Relaxed point defects in Sr3Se2Sb2AlLi (R3m)

Each is one defect in a periodic cell, named by the atoms that it adds and removes. Nearby atoms may have rearranged, and its site needn't be the most stable one. Unless it was free, the lattice is the bulk crystal's, which may come from another functional.

One Se vacancy (Al7Li7Sb14Se13Sr21), relaxed in r2SCAN+rVV10:
62
Lattice="11.2184 -3.8862 0 -8.9747 -7.7723 0 -17.9494 -20.7262 -14.9242" pbc="T T T"
Se -20.194 -27.204 -13.143
Se -15.705 -27.204 -13.145
Se -11.208 -27.208 -13.145
Se -17.949 -23.316 -13.144
Se -13.471 -23.324 -13.145
Se -8.976 -23.306 -13.145
Se -15.706 -19.431 -13.137
Sr -13.459 -25.911 -11.437
Sr -20.191 -22.019 -11.437
Sr -15.706 -22.022 -11.435
Sr -11.222 -22.023 -11.437
Sr -6.732 -22.021 -11.434
Sr -13.462 -18.135 -11.435
Sr -8.974 -18.135 -11.443
Sb -17.949 -20.726 -9.234
Sb -13.461 -20.728 -9.237
Sb -8.975 -20.724 -9.238
Sb -15.709 -16.841 -9.237
Sb -11.218 -16.839 -9.238
Sb -6.729 -16.838 -9.239
Sb -2.241 -16.843 -9.238
Al -15.706 -19.433 -8.151
Al -11.218 -19.43 -8.155
Al -6.731 -19.432 -8.157
Al -13.461 -15.545 -8.157
Al -8.973 -15.543 -8.152
Al -4.487 -15.545 -8.157
Al 0.002 -15.546 -8.151
Li -15.703 -16.841 -6.337
Li -11.216 -16.84 -6.336
Li -6.733 -16.842 -6.338
Li -2.244 -16.837 -6.337
Li -8.975 -12.954 -6.325
Li -4.488 -12.952 -6.336
Li -0.002 -12.955 -6.336
Sb -13.46 -15.543 -5.584
Sb -8.974 -15.543 -5.578
Sb -4.49 -15.544 -5.585
Sb -11.217 -11.66 -5.577
Sb -6.733 -11.659 -5.577
Sb -2.244 -11.658 -5.583
Sb 2.243 -11.661 -5.585
Sr -6.718 -14.256 -3.622
Sr -2.24 -14.25 -3.617
Sr -4.49 -10.366 -3.617
Sr -0.002 -10.359 -3.617
Sr 4.487 -10.363 -3.619
Sr -8.975 -10.348 -3.622
Sr -2.256 -6.485 -3.622
Se 0.003 -12.953 -1.772
Se -6.734 -9.068 -1.772
Se -2.246 -9.067 -1.772
Se 2.245 -9.065 -1.772
Se -4.485 -5.184 -1.772
Se 4.487 -5.184 -1.772
Sr 2.244 -11.656 -0.064
Sr -4.49 -7.774 -0.064
Sr 0 -7.764 -0.074
Sr 4.49 -7.774 -0.064
Sr -2.235 -3.891 -0.074
Sr 2.236 -3.891 -0.075
Sr 6.731 -3.887 -0.065
